Relaxed structures from a DFT study of interstitial H at the prismatic stacking fault on (11-20) in GaN (P63mc)

They can include metastable forms and reference structures, such as a clean host or a free molecule. Learned potentials proposed many of the starting structures, and made any amorphous part.

A guest at one site (Ga120HN120, charge +1), relaxed in r2SCAN:
241
Lattice="10.3685 0 0 0 11.0286 0 -2.5921 0 24.0629" pbc="T T T"
Ga 0 0.919 0.722
N 3.232 0.92 0.729
Ga 5.184 0.918 0.723
N 8.416 0.919 0.726
N 0.639 4.598 0.726
Ga 2.592 4.598 0.721
N 5.823 4.597 0.728
Ga 7.776 4.598 0.717
Ga 0 6.435 0.723
N 3.231 6.435 0.729
Ga 5.184 6.434 0.724
N 8.415 6.434 0.728
N 0.639 10.111 0.729
Ga 2.592 10.111 0.724
N 5.824 10.11 0.73
Ga 7.776 10.11 0.723
N 0.637 1.839 2.318
Ga 2.59 1.839 2.312
N 5.822 1.838 2.32
Ga 7.775 1.838 2.308
Ga -0.002 3.676 2.306
N 3.23 3.676 2.317
Ga 5.182 3.674 2.309
N 8.414 3.676 2.312
N 0.637 7.353 2.32
Ga 2.589 7.356 2.312
N 5.822 7.352 2.322
Ga 7.775 7.355 2.311
Ga -0.001 9.19 2.313
N 3.23 9.192 2.321
Ga 5.183 9.19 2.314
N 8.415 9.191 2.319
Ga -0.003 0.916 3.898
N 3.23 0.923 3.912
Ga 5.181 0.914 3.9
N 8.412 0.92 3.905
N 0.638 4.596 3.904
Ga 2.589 4.6 3.891
N 5.814 4.592 3.912
Ga 7.766 4.598 3.884
Ga -0.004 6.434 3.903
N 3.227 6.436 3.911
Ga 5.178 6.432 3.903
N 8.41 6.433 3.911
N 0.637 10.109 3.91
Ga 2.589 10.113 3.904
N 5.821 10.107 3.913
Ga 7.774 10.111 3.9
N 0.639 1.835 5.499
Ga 2.588 1.84 5.494
N 5.815 1.834 5.507
Ga 7.768 1.833 5.486
Ga -0.01 3.664 5.47
N 3.217 3.685 5.508
Ga 5.171 3.666 5.487
N 8.413 3.668 5.475
N 5.813 7.343 5.509
N 0.637 7.352 5.501
Ga 2.589 7.364 5.49
Ga 7.766 7.365 5.486
Ga -0.002 9.19 5.494
N 3.229 9.197 5.504
Ga 5.18 9.185 5.496
N 8.412 9.193 5.498
Ga 2.494 4.647 7.02
Ga 7.841 4.647 7.016
Ga 0.004 0.895 7.07
N 3.225 0.929 7.099
Ga 5.174 0.893 7.074
N 8.426 0.907 7.067
N 0.564 4.595 7.082
N 5.857 4.598 7.064
N 3.216 6.438 7.095
Ga 5.168 6.43 7.093
Ga -0.014 6.453 7.087
N 8.41 6.471 7.095
N 0.639 10.095 7.096
Ga 2.588 10.111 7.089
N 5.817 10.094 7.096
Ga 7.768 10.103 7.082
H 3.971 3.832 8.633
N 0.611 1.83 8.677
Ga 2.55 1.804 8.691
N 5.882 1.768 8.676
Ga 7.858 1.762 8.685
Ga 5.836 3.629 8.678
Ga -0.031 3.658 8.689
N 2.973 3.705 8.673
N 8.343 3.675 8.675
N 5.821 7.34 8.684
N 0.642 7.351 8.684
Ga 2.584 7.373 8.695
Ga 7.765 7.378 8.7
Ga -0.002 9.179 8.697
N 3.238 9.194 8.683
Ga 5.181 9.173 8.697
N 8.419 9.198 8.683
N 3.249 0.982 10.246
N 3.232 6.481 10.249
Ga 0.017 0.923 10.262
Ga 5.187 0.926 10.259
N 8.45 0.957 10.268
N 0.582 4.547 10.258
Ga 2.509 4.613 10.301
N 5.877 4.555 10.272
Ga 7.857 4.619 10.302
Ga -0.002 6.478 10.262
Ga 5.175 6.453 10.25
N 8.427 6.518 10.266
N 0.66 10.049 10.254
N 5.838 10.049 10.253
Ga 2.6 10.085 10.255
Ga 7.781 10.078 10.262
Ga 2.599 0.934 12.108
Ga 7.781 0.927 12.115
N 0.66 0.976 12.1
N 5.84 0.978 12.096
N 3.237 4.542 12.099
Ga -0.002 4.604 12.135
Ga 5.18 4.583 12.12
N 8.433 4.569 12.134
N 0.661 6.502 12.1
Ga 2.603 6.47 12.119
N 5.822 6.489 12.095
Ga 7.765 6.475 12.125
N 8.432 10.049 12.104
Ga 0.007 10.093 12.111
N 3.25 10.056 12.096
Ga 5.191 10.092 12.109
N 3.24 1.836 13.663
N 8.424 1.838 13.664
Ga 0 1.859 13.656
Ga 5.183 1.856 13.657
N 0.647 3.684 13.671
Ga 2.589 3.658 13.664
N 5.828 3.682 13.667
Ga 7.771 3.659 13.671
Ga 0 7.379 13.663
N 3.241 7.358 13.673
Ga 5.182 7.376 13.663
N 8.423 7.357 13.676
N 0.649 9.2 13.668
Ga 2.592 9.182 13.66
N 5.833 9.197 13.666
Ga 7.776 9.18 13.667
N 0.638 0.932 15.246
N 5.823 0.93 15.245
N 3.229 4.592 15.247
N 0.637 6.444 15.248
N 5.822 6.443 15.247
N 3.231 10.107 15.248
Ga 2.588 0.912 15.258
Ga 7.774 0.912 15.26
Ga -0.005 4.61 15.265
Ga 5.179 4.61 15.262
N 8.413 4.591 15.253
Ga 2.586 6.425 15.262
Ga 7.773 6.424 15.265
Ga -0.003 10.127 15.26
Ga 5.181 10.125 15.259
N 8.416 10.109 15.251
Ga 0.001 1.845 16.843
N 3.232 1.839 16.836
Ga 5.185 1.844 16.842
N 8.416 1.84 16.838
N 0.64 3.682 16.84
Ga 2.593 3.676 16.844
N 5.823 3.681 16.837
Ga 7.776 3.676 16.848
Ga 0 7.36 16.845
N 3.232 7.353 16.838
Ga 5.185 7.359 16.843
N 8.416 7.354 16.84
N 0.64 9.197 16.837
Ga 2.593 9.191 16.843
N 5.824 9.196 16.837
Ga 7.777 9.191 16.845
N 0.641 0.923 18.429
Ga 2.593 0.92 18.432
N 5.825 0.922 18.428
Ga 7.778 0.92 18.433
N -1.952 4.598 18.431
Ga 0.001 4.6 18.434
N 3.233 4.598 18.43
Ga 5.185 4.6 18.433
N 0.64 6.437 18.43
Ga 2.593 6.435 18.433
N 5.825 6.437 18.429
Ga 7.777 6.435 18.434
N -1.951 10.112 18.431
Ga 0.001 10.114 18.433
N 3.233 10.112 18.429
Ga 5.185 10.114 18.432
N -1.951 1.841 20.02
Ga 0.002 1.841 20.021
N 3.233 1.841 20.019
Ga 5.186 1.841 20.02
N 0.641 3.678 20.02
Ga 2.594 3.678 20.021
N 5.825 3.678 20.019
Ga 7.778 3.678 20.021
N -1.951 7.355 20.021
Ga 0.002 7.356 20.022
N 3.233 7.355 20.02
Ga 5.186 7.356 20.021
N 0.641 9.193 20.02
Ga 2.594 9.192 20.021
N 5.825 9.193 20.019
Ga 7.778 9.192 20.021
N 0.641 0.921 21.61
Ga 2.594 0.92 21.609
N 5.825 0.92 21.609
Ga 7.778 0.92 21.609
N -1.951 4.598 21.61
Ga 0.001 4.598 21.609
N 3.233 4.598 21.61
Ga 5.185 4.598 21.607
N 0.641 6.435 21.611
Ga 2.593 6.435 21.61
N 5.825 6.435 21.61
Ga 7.778 6.435 21.61
N -1.951 10.112 21.611
Ga 0.001 10.112 21.61
N 3.233 10.112 21.611
Ga 5.186 10.112 21.609
N -1.952 1.84 23.201
Ga 0.001 1.84 23.198
N 3.232 1.84 23.201
Ga 5.185 1.84 23.196
N 0.64 3.677 23.2
Ga 2.593 3.677 23.197
N 5.825 3.677 23.198
Ga 7.777 3.677 23.196
N -1.952 7.355 23.202
Ga 0.001 7.355 23.198
N 3.232 7.354 23.202
Ga 5.185 7.355 23.197
N 0.64 9.192 23.202
Ga 2.593 9.191 23.198
N 5.825 9.191 23.2
Ga 7.777 9.192 23.198

A guest at one site (Ga120HN120, charge +1), relaxed in r2SCAN:
241
Lattice="10.3685 0 0 0 11.0286 0 -2.5921 0 24.0629" pbc="T T T"
Ga -0.001 0.913 0.718
N 3.231 0.913 0.723
Ga 5.185 0.914 0.717
N 8.415 0.915 0.724
N 0.64 4.591 0.73
Ga 2.592 4.591 0.722
N 5.824 4.592 0.726
Ga 7.777 4.593 0.72
Ga 0 6.428 0.722
N 3.232 6.427 0.729
Ga 5.185 6.429 0.721
N 8.416 6.43 0.727
N 0.639 10.105 0.727
Ga 2.592 10.104 0.72
N 5.823 10.106 0.726
Ga 7.776 10.106 0.72
N 0.638 1.831 2.317
Ga 2.59 1.829 2.305
N 5.823 1.833 2.315
Ga 7.775 1.834 2.308
Ga -0.001 3.668 2.311
N 3.232 3.666 2.323
Ga 5.186 3.669 2.307
N 8.415 3.672 2.318
N 0.639 7.344 2.323
Ga 2.591 7.345 2.313
N 5.823 7.347 2.319
Ga 7.776 7.349 2.311
Ga -0.002 9.183 2.31
N 3.231 9.182 2.317
Ga 5.184 9.184 2.309
N 8.414 9.186 2.317
Ga -0.006 0.907 3.895
N 3.229 0.908 3.902
Ga 5.183 0.91 3.895
N 8.411 0.915 3.906
N 0.64 4.585 3.916
Ga 2.59 4.588 3.895
N 5.822 4.588 3.906
Ga 7.777 4.593 3.899
Ga -0.003 6.425 3.905
N 3.231 6.421 3.916
Ga 5.186 6.427 3.902
N 8.414 6.429 3.91
N 0.636 10.099 3.91
Ga 2.588 10.097 3.898
N 5.82 10.103 3.907
Ga 7.773 10.104 3.901
N 0.632 1.825 5.499
Ga 2.579 1.82 5.475
N 5.816 1.83 5.496
Ga 7.77 1.835 5.488
Ga -0.006 3.658 5.492
N 3.234 3.66 5.522
Ga 5.194 3.665 5.483
N 8.416 3.674 5.501
N 0.638 7.336 5.509
Ga 2.588 7.343 5.493
N 5.819 7.345 5.502
Ga 7.775 7.351 5.494
Ga -0.007 9.177 5.494
N 3.229 9.172 5.498
Ga 5.184 9.183 5.492
N 8.41 9.188 5.501
Ga 2.556 4.632 7.014
Ga -0.036 0.889 7.063
N 3.225 0.901 7.061
Ga 5.184 0.903 7.077
N 8.396 0.921 7.084
N 0.646 4.571 7.11
N 5.83 4.598 7.067
Ga 7.79 4.61 7.076
Ga -0.009 6.427 7.097
N 3.23 6.415 7.12
Ga 5.188 6.432 7.086
N 8.415 6.442 7.096
N 0.63 10.095 7.089
Ga 2.578 10.09 7.069
N 5.812 10.098 7.09
Ga 7.762 10.112 7.083
Ga 2.497 1.708 8.624
N 0.601 1.82 8.665
N 5.83 1.834 8.665
Ga 7.781 1.846 8.685
Ga -0.019 3.654 8.703
Ga 5.312 3.686 8.66
N 8.41 3.683 8.678
N 5.823 7.35 8.675
N 0.64 7.35 8.681
Ga 2.578 7.387 8.698
Ga 7.769 7.375 8.691
Ga -0.012 9.177 8.69
N 3.232 9.202 8.673
Ga 5.179 9.176 8.687
N 8.415 9.198 8.675
N 3.296 3.599 8.852
H 3.574 3.006 9.661
Ga 5.196 0.923 10.233
N 3.24 0.99 10.225
N 8.418 0.974 10.243
N 0.62 4.557 10.245
N 5.845 4.558 10.245
Ga 5.188 6.466 10.249
N 0.649 10.053 10.244
N 5.83 10.053 10.242
Ga 7.774 10.091 10.245
Ga -0.018 0.925 10.252
Ga 7.791 4.595 10.254
Ga 2.522 4.699 10.295
Ga -0.019 6.478 10.255
N 3.239 6.534 10.261
N 8.417 6.506 10.251
Ga 2.589 10.079 10.254
Ga 2.584 0.939 12.095
Ga 7.771 0.938 12.099
N 0.646 0.982 12.086
N 5.828 0.983 12.081
Ga -0.01 4.601 12.116
N 3.235 4.571 12.1
Ga 5.181 4.599 12.104
N 8.423 4.554 12.097
N 0.651 6.506 12.093
Ga 2.594 6.492 12.133
N 5.828 6.503 12.093
Ga 7.77 6.462 12.107
Ga -0.003 10.098 12.103
N 3.241 10.065 12.088
Ga 5.185 10.102 12.101
N 8.424 10.058 12.089
N 3.231 1.846 13.647
Ga -0.009 1.865 13.646
Ga 5.176 1.865 13.643
N 8.416 1.841 13.653
N 0.64 3.69 13.658
Ga 2.583 3.671 13.652
N 5.822 3.69 13.654
Ga 7.767 3.665 13.651
Ga -0.009 7.383 13.657
N 3.239 7.374 13.679
Ga 5.183 7.384 13.658
N 8.417 7.357 13.662
N 0.643 9.205 13.66
Ga 2.586 9.194 13.658
N 5.827 9.207 13.658
Ga 7.771 9.182 13.652
N 0.633 0.937 15.236
Ga 2.583 0.921 15.247
N 5.816 0.938 15.234
Ga 7.767 0.916 15.248
N 3.225 4.597 15.241
N 8.408 4.593 15.24
N 0.633 6.448 15.241
N 5.818 6.448 15.241
N 3.226 10.118 15.243
N 8.41 10.111 15.241
Ga -0.01 4.614 15.254
Ga 5.175 4.614 15.251
Ga 2.583 6.431 15.261
Ga 7.769 6.428 15.254
Ga -0.009 10.132 15.253
Ga 5.177 10.132 15.252
Ga -0.004 1.848 16.834
N 3.227 1.844 16.829
Ga 5.181 1.848 16.833
N 8.411 1.841 16.829
N 0.635 3.685 16.831
Ga 2.588 3.681 16.837
N 5.82 3.686 16.829
Ga 7.773 3.679 16.836
Ga -0.004 7.363 16.838
N 3.228 7.359 16.836
Ga 5.181 7.363 16.838
N 8.412 7.356 16.832
N 0.636 9.2 16.83
Ga 2.589 9.196 16.837
N 5.82 9.2 16.829
Ga 7.773 9.194 16.836
N 0.637 0.925 18.421
Ga 2.59 0.923 18.424
N 5.821 0.925 18.42
Ga 7.774 0.922 18.424
N -1.955 4.598 18.424
Ga -0.002 4.601 18.427
N 3.229 4.6 18.425
Ga 5.182 4.601 18.426
N 0.637 6.439 18.424
Ga 2.59 6.437 18.429
N 5.822 6.439 18.424
Ga 7.774 6.436 18.427
N -1.955 10.113 18.424
Ga -0.002 10.116 18.426
N 3.229 10.114 18.424
Ga 5.182 10.116 18.426
N -1.954 1.84 20.014
Ga -0.001 1.841 20.014
N 3.231 1.841 20.013
Ga 5.184 1.841 20.014
N 0.638 3.678 20.015
Ga 2.591 3.678 20.015
N 5.823 3.679 20.014
Ga 7.776 3.677 20.015
N -1.954 7.354 20.017
Ga -0.001 7.355 20.017
N 3.231 7.355 20.017
Ga 5.184 7.356 20.016
N 0.639 9.193 20.014
Ga 2.591 9.193 20.015
N 5.823 9.193 20.013
Ga 7.776 9.192 20.015
N 0.639 0.919 21.604
Ga 2.592 0.919 21.602
N 5.823 0.919 21.604
Ga 7.776 0.918 21.603
N -1.953 4.595 21.608
Ga 0 4.596 21.606
N 3.231 4.596 21.607
Ga 5.184 4.596 21.605
N 0.639 6.433 21.607
Ga 2.592 6.433 21.606
N 5.824 6.433 21.606
Ga 7.776 6.433 21.606
N -1.953 10.11 21.607
Ga 0 10.11 21.605
N 3.231 10.11 21.607
Ga 5.184 10.111 21.604
N -1.953 1.836 23.197
Ga 0 1.836 23.192
N 3.232 1.837 23.196
Ga 5.184 1.837 23.192
N 0.64 3.673 23.199
Ga 2.593 3.674 23.193
N 5.824 3.674 23.197
Ga 7.777 3.673 23.195
N -1.953 7.35 23.201
Ga 0 7.35 23.196
N 3.232 7.351 23.199
Ga 5.185 7.351 23.195
N 0.639 9.187 23.197
Ga 2.592 9.188 23.193
N 5.824 9.189 23.197
Ga 7.776 9.187 23.194

A guest at one site (Ga120HN120, charge +1), relaxed in r2SCAN:
241
Lattice="10.3685 0 0 0 11.0286 0 -2.5921 0 24.0629" pbc="T T T"
Ga -0.002 0.91 0.716
N 3.232 0.91 0.724
Ga 5.186 0.912 0.716
N 8.415 0.915 0.727
N 0.644 4.587 0.736
Ga 2.594 4.589 0.72
N 5.825 4.591 0.725
Ga 7.78 4.592 0.719
Ga 0.001 6.427 0.724
N 3.234 6.421 0.735
Ga 5.189 6.429 0.721
N 8.417 6.429 0.73
N 0.639 10.102 0.73
Ga 2.591 10.099 0.719
N 5.823 10.105 0.727
Ga 7.777 10.105 0.721
N 0.636 1.829 2.319
Ga 2.584 1.821 2.299
N 5.82 1.834 2.316
Ga 7.774 1.834 2.309
Ga 0 3.663 2.313
N 3.236 3.662 2.347
Ga 5.195 3.669 2.302
N 8.421 3.672 2.319
N 0.642 7.341 2.327
Ga 2.591 7.343 2.312
N 5.823 7.35 2.319
Ga 7.778 7.35 2.312
Ga -0.004 9.181 2.313
N 3.232 9.172 2.316
Ga 5.186 9.187 2.311
N 8.413 9.186 2.32
Ga -0.027 0.902 3.89
N 3.228 0.895 3.885
Ga 5.188 0.912 3.901
N 8.401 0.914 3.906
N 0.65 4.581 3.932
Ga 2.567 4.625 3.856
N 5.838 4.609 3.882
Ga 7.798 4.602 3.897
Ga -0.002 6.438 3.918
N 3.233 6.416 3.937
Ga 5.193 6.445 3.908
N 8.419 6.437 3.915
N 0.633 10.102 3.91
Ga 2.583 10.082 3.894
N 5.816 10.105 3.909
Ga 7.768 10.102 3.906
Ga 2.508 1.708 5.447
N 0.599 1.823 5.498
N 5.822 1.836 5.496
Ga 7.783 1.829 5.502
Ga -0.016 3.669 5.516
Ga 5.319 3.697 5.466
N 8.403 3.681 5.507
N 0.632 7.352 5.511
Ga 2.58 7.372 5.512
N 5.815 7.352 5.505
Ga 7.769 7.36 5.504
Ga -0.011 9.193 5.505
N 3.223 9.199 5.504
Ga 5.178 9.192 5.503
N 8.406 9.196 5.506
N 3.274 3.615 5.624
H 3.561 3.121 6.483
Ga -0.026 0.9 7.107
N 3.215 0.94 7.08
Ga 5.179 0.906 7.09
N 8.4 0.928 7.1
N 0.598 4.602 7.104
N 5.821 4.597 7.092
Ga 7.779 4.617 7.105
Ga -0.033 6.449 7.101
Ga 5.182 6.435 7.098
N 3.226 6.483 7.109
N 8.397 6.453 7.1
N 0.631 10.103 7.097
Ga 2.58 10.117 7.1
N 5.811 10.105 7.093
Ga 7.763 10.119 7.096
Ga 2.503 4.727 7.186
N 0.633 1.838 8.677
N 5.815 1.841 8.672
Ga 2.571 1.861 8.701
Ga 7.762 1.859 8.7
Ga -0.022 3.657 8.716
N 3.225 3.697 8.666
Ga 5.183 3.669 8.701
N 8.41 3.684 8.684
N 0.641 7.355 8.684
Ga 2.583 7.402 8.723
N 5.823 7.355 8.682
Ga 7.766 7.38 8.707
Ga -0.011 9.18 8.704
N 3.236 9.215 8.686
Ga 5.18 9.181 8.701
N 8.416 9.202 8.681
Ga 5.184 0.942 10.249
N 3.242 0.991 10.244
N 8.424 0.983 10.247
N 0.653 4.542 10.249
N 5.832 4.547 10.246
N 8.427 6.493 10.248
N 0.651 10.062 10.247
N 5.835 10.064 10.246
Ga -0.004 0.939 10.253
Ga 2.594 4.582 10.264
Ga 7.775 4.586 10.254
Ga -0.001 6.454 10.254
N 3.242 6.493 10.25
Ga 5.185 6.457 10.253
Ga 2.591 10.111 10.253
Ga 7.777 10.102 10.25
Ga 2.593 0.944 12.104
Ga 7.778 0.94 12.103
N 0.652 0.982 12.092
N 5.836 0.984 12.091
N 3.247 4.543 12.097
N 8.429 4.543 12.094
Ga 0.002 4.585 12.106
Ga 5.189 4.587 12.105
N 0.653 6.493 12.094
Ga 2.595 6.454 12.107
N 5.838 6.494 12.093
Ga 7.78 6.453 12.105
Ga 0.002 10.101 12.104
N 3.246 10.065 12.092
Ga 5.188 10.103 12.102
N 8.429 10.06 12.092
Ga 2.591 9.178 13.648
Ga 7.775 9.177 13.649
N 3.239 1.839 13.662
N 8.423 1.837 13.661
Ga -0.003 1.861 13.651
Ga 5.183 1.861 13.65
N 0.647 3.684 13.662
Ga 2.59 3.661 13.653
N 5.831 3.685 13.661
Ga 7.775 3.661 13.651
Ga -0.001 7.376 13.651
N 3.239 7.354 13.661
Ga 5.184 7.376 13.65
N 8.423 7.352 13.661
N 0.647 9.199 13.659
N 5.831 9.2 13.658
N 0.638 0.929 15.241
N 5.822 0.93 15.24
Ga 7.773 0.909 15.25
N 3.23 4.591 15.243
N 8.414 4.59 15.243
N 0.638 6.444 15.242
N 5.822 6.445 15.241
Ga -0.004 10.124 15.25
N 3.23 10.105 15.241
Ga 5.181 10.124 15.249
N 8.414 10.104 15.242
Ga 2.588 0.91 15.25
Ga -0.004 4.61 15.252
Ga 5.181 4.611 15.251
Ga 2.589 6.425 15.251
Ga 7.773 6.424 15.25
Ga 0.001 1.842 16.834
N 3.232 1.837 16.833
Ga 5.185 1.843 16.834
N 8.416 1.836 16.833
N 0.64 3.68 16.834
Ga 2.593 3.674 16.835
N 5.824 3.68 16.832
Ga 7.777 3.674 16.835
Ga 0.001 7.357 16.836
N 3.232 7.351 16.834
Ga 5.185 7.357 16.835
N 8.416 7.35 16.834
N 0.64 9.194 16.832
Ga 2.593 9.189 16.834
N 5.824 9.195 16.831
Ga 7.777 9.188 16.834
N 0.641 0.919 18.425
Ga 2.594 0.917 18.423
N 5.825 0.92 18.424
Ga 7.778 0.917 18.424
N -1.951 4.593 18.427
Ga 0.002 4.596 18.426
N 3.233 4.594 18.426
Ga 5.186 4.597 18.425
N 0.641 6.433 18.426
Ga 2.594 6.431 18.425
N 5.825 6.434 18.425
Ga 7.778 6.431 18.425
N -1.951 10.108 18.426
Ga 0.002 10.11 18.424
N 3.233 10.108 18.425
Ga 5.186 10.111 18.424
N -1.951 1.836 20.017
Ga 0.002 1.836 20.013
N 3.234 1.836 20.016
Ga 5.187 1.837 20.013
N 0.642 3.674 20.02
Ga 2.595 3.673 20.013
N 5.826 3.675 20.017
Ga 7.779 3.673 20.015
N -1.95 7.349 20.019
Ga 0.002 7.35 20.016
N 3.234 7.35 20.018
Ga 5.187 7.351 20.014
N 0.642 9.187 20.016
Ga 2.595 9.188 20.013
N 5.826 9.189 20.016
Ga 7.779 9.187 20.014
N 0.642 0.914 21.607
Ga 2.595 0.914 21.601
N 5.826 0.916 21.607
Ga 7.778 0.914 21.602
N -1.95 4.591 21.612
Ga 0.003 4.592 21.606
N 3.234 4.592 21.608
Ga 5.187 4.593 21.603
N 0.642 6.428 21.611
Ga 2.595 6.43 21.603
N 5.826 6.43 21.609
Ga 7.779 6.429 21.605
N -1.951 10.105 21.61
Ga 0.002 10.105 21.603
N 3.234 10.106 21.608
Ga 5.187 10.107 21.603
N -1.951 1.833 23.2
Ga 0 1.83 23.189
N 3.233 1.834 23.198
Ga 5.186 1.834 23.191
N 0.642 3.668 23.207
Ga 2.597 3.67 23.19
N 5.826 3.672 23.2
Ga 7.779 3.67 23.195
N -1.95 7.346 23.204
Ga 0.002 7.346 23.196
N 3.234 7.348 23.201
Ga 5.187 7.349 23.194
N 0.641 9.183 23.2
Ga 2.595 9.186 23.192
N 5.825 9.186 23.199
Ga 7.778 9.184 23.193

A guest at one site (Ga120HN120, charge +1), relaxed in r2SCAN:
241
Lattice="10.3685 0 0 0 11.0286 0 -2.5921 0 24.0629" pbc="T T T"
Ga -0.007 0.922 0.721
N 3.227 0.923 0.729
Ga 5.18 0.922 0.723
N 8.409 0.923 0.73
N 0.634 4.599 0.729
Ga 2.586 4.602 0.719
N 5.818 4.6 0.73
Ga 7.771 4.6 0.723
Ga -0.006 6.437 0.723
N 3.226 6.44 0.731
Ga 5.18 6.438 0.724
N 8.41 6.438 0.731
N 0.633 10.114 0.731
Ga 2.585 10.115 0.723
N 5.817 10.114 0.733
Ga 7.77 10.114 0.724
N 0.632 1.842 2.322
Ga 2.585 1.845 2.301
N 5.813 1.844 2.324
Ga 7.767 1.845 2.311
Ga -0.009 3.681 2.312
N 3.223 3.682 2.321
Ga 5.176 3.683 2.313
N 8.407 3.68 2.322
N 0.631 7.358 2.321
Ga 2.583 7.365 2.31
N 5.816 7.359 2.323
Ga 7.769 7.358 2.314
Ga -0.012 9.193 2.312
N 3.222 9.203 2.328
Ga 5.176 9.196 2.317
N 8.405 9.197 2.324
Ga -0.023 0.916 3.893
N 3.215 0.935 3.928
Ga 5.182 0.928 3.906
N 8.4 0.923 3.91
N 0.63 4.6 3.911
Ga 2.581 4.626 3.887
N 5.812 4.599 3.913
Ga 7.764 4.604 3.902
Ga -0.012 6.439 3.904
Ga 5.179 6.44 3.906
N 8.405 6.44 3.913
N 3.226 6.451 3.908
N 0.624 10.112 3.917
Ga 2.57 10.113 3.907
N 5.805 10.115 3.922
Ga 7.761 10.112 3.908
Ga 2.503 1.958 5.414
N 0.597 1.848 5.501
N 5.822 1.842 5.514
Ga 7.781 1.849 5.495
Ga -0.03 3.7 5.498
N 3.225 3.717 5.498
Ga 5.185 3.684 5.502
N 8.397 3.69 5.505
N 0.631 7.35 5.507
Ga 2.583 7.35 5.497
N 5.812 7.351 5.51
Ga 7.766 7.352 5.503
Ga -0.021 9.179 5.493
N 3.216 9.202 5.523
Ga 5.182 9.185 5.509
N 8.401 9.193 5.505
H 3.574 0.381 6.098
N 3.279 0.847 6.97
Ga -0.018 0.901 7.084
Ga 5.317 0.926 7.134
N 8.404 0.927 7.099
N 0.631 4.589 7.095
Ga 2.576 4.622 7.088
N 5.815 4.589 7.099
Ga 7.766 4.611 7.094
Ga -0.013 6.426 7.093
N 3.224 6.445 7.098
Ga 5.176 6.425 7.095
N 8.407 6.443 7.098
Ga 2.512 9.993 7.149
N 0.601 10.088 7.108
N 5.825 10.098 7.108
Ga 7.782 10.107 7.097
N 0.659 1.82 8.663
N 5.849 1.848 8.711
Ga 7.799 1.862 8.71
Ga -0.002 3.664 8.691
N 3.244 3.667 8.661
Ga 5.195 3.671 8.7
N 8.428 3.684 8.68
N 0.644 7.339 8.684
Ga 2.586 7.341 8.71
N 5.827 7.343 8.684
Ga 7.771 7.361 8.701
Ga -0.023 9.154 8.718
N 3.24 9.167 8.708
Ga 5.19 9.165 8.706
N 8.413 9.188 8.689
Ga 2.564 1.896 8.772
Ga 0.009 0.919 10.25
N 3.26 0.944 10.221
N 0.663 4.523 10.247
N 8.434 6.484 10.25
Ga 5.206 0.925 10.261
N 8.443 0.97 10.251
N 5.844 4.538 10.251
Ga 2.602 4.575 10.254
Ga 7.786 4.578 10.253
Ga 0.005 6.438 10.252
Ga 5.196 6.444 10.254
N 3.253 6.469 10.25
N 0.655 10.044 10.252
Ga 2.592 10.066 10.267
N 5.841 10.051 10.252
Ga 7.783 10.088 10.257
Ga 2.601 0.922 12.108
Ga 7.789 0.931 12.108
N 0.664 0.974 12.088
N 5.845 0.972 12.098
N 3.254 4.526 12.093
N 8.437 4.533 12.094
Ga 0.009 4.572 12.105
Ga 5.196 4.577 12.107
Ga 2.601 6.436 12.108
Ga 7.786 6.443 12.106
N 0.66 6.48 12.092
N 5.843 6.486 12.096
Ga 0.006 10.09 12.109
N 3.253 10.053 12.096
Ga 5.198 10.089 12.111
N 8.434 10.051 12.097
N 3.246 1.827 13.657
N 8.431 1.83 13.662
Ga 0.006 1.854 13.651
Ga 5.19 1.855 13.656
N 0.653 3.676 13.662
Ga 2.596 3.651 13.654
N 5.838 3.677 13.663
Ga 7.782 3.655 13.653
N 3.244 7.344 13.659
N 8.429 7.344 13.661
Ga 0.004 7.365 13.65
Ga 5.189 7.366 13.654
N 0.652 9.19 13.661
Ga 2.596 9.167 13.656
N 5.836 9.19 13.665
Ga 7.78 9.167 13.655
N 0.642 0.923 15.241
N 5.827 0.924 15.244
N 3.234 4.584 15.241
N 8.419 4.585 15.243
N 0.642 6.438 15.242
N 5.826 6.439 15.244
N 3.234 10.098 15.243
N 8.418 10.099 15.243
Ga 2.593 0.903 15.253
Ga 7.777 0.904 15.254
Ga 0 4.604 15.253
Ga 5.185 4.605 15.254
Ga 2.592 6.418 15.253
Ga 7.777 6.419 15.253
Ga 0 10.118 15.254
Ga 5.185 10.119 15.255
Ga 0.003 1.84 16.836
N 3.234 1.834 16.832
Ga 5.188 1.84 16.838
N 8.419 1.834 16.833
N 0.642 3.677 16.834
Ga 2.595 3.671 16.837
N 5.826 3.677 16.835
Ga 7.78 3.672 16.838
N 3.234 7.348 16.833
N 8.418 7.348 16.834
Ga 0.003 7.354 16.837
Ga 5.187 7.354 16.838
N 0.642 9.191 16.834
Ga 2.595 9.185 16.839
N 5.826 9.192 16.835
Ga 7.78 9.185 16.839
N 0.641 0.92 18.426
Ga 2.594 0.917 18.427
N 5.826 0.92 18.427
Ga 7.779 0.917 18.428
N -1.951 4.594 18.426
Ga 0.002 4.596 18.427
N 3.233 4.594 18.426
Ga 5.186 4.597 18.428
N 0.641 6.434 18.427
Ga 2.594 6.431 18.428
N 5.826 6.434 18.428
Ga 7.778 6.431 18.428
N -1.951 10.108 18.427
Ga 0.002 10.111 18.428
N 3.233 10.108 18.427
Ga 5.186 10.111 18.429
N -1.952 1.839 20.018
Ga 0.001 1.84 20.016
N 3.232 1.839 20.017
Ga 5.185 1.84 20.017
N 0.64 3.677 20.018
Ga 2.593 3.676 20.017
N 5.824 3.677 20.019
Ga 7.777 3.676 20.017
N -1.952 7.353 20.018
Ga 0.001 7.354 20.017
N 3.232 7.353 20.018
Ga 5.185 7.354 20.017
N 0.64 9.192 20.019
Ga 2.593 9.191 20.018
N 5.824 9.192 20.019
Ga 7.777 9.19 20.018
N 0.639 0.921 21.61
Ga 2.592 0.921 21.607
N 5.823 0.921 21.61
Ga 7.775 0.92 21.606
N -1.954 4.598 21.609
Ga -0.001 4.598 21.605
N 3.231 4.598 21.609
Ga 5.184 4.598 21.606
N 0.639 6.436 21.61
Ga 2.592 6.435 21.607
N 5.823 6.435 21.611
Ga 7.775 6.435 21.607
N -1.954 10.112 21.61
Ga -0.001 10.112 21.607
N 3.23 10.112 21.611
Ga 5.183 10.112 21.607
N -1.956 1.842 23.201
Ga -0.003 1.843 23.193
N 3.228 1.842 23.202
Ga 5.181 1.842 23.195
N 0.637 3.68 23.201
Ga 2.59 3.68 23.196
N 5.82 3.679 23.202
Ga 7.773 3.679 23.196
N -1.956 7.356 23.201
Ga -0.003 7.356 23.195
N 3.228 7.356 23.202
Ga 5.181 7.356 23.197
N 0.636 9.194 23.204
Ga 2.589 9.193 23.198
N 5.82 9.194 23.203
Ga 7.773 9.193 23.196
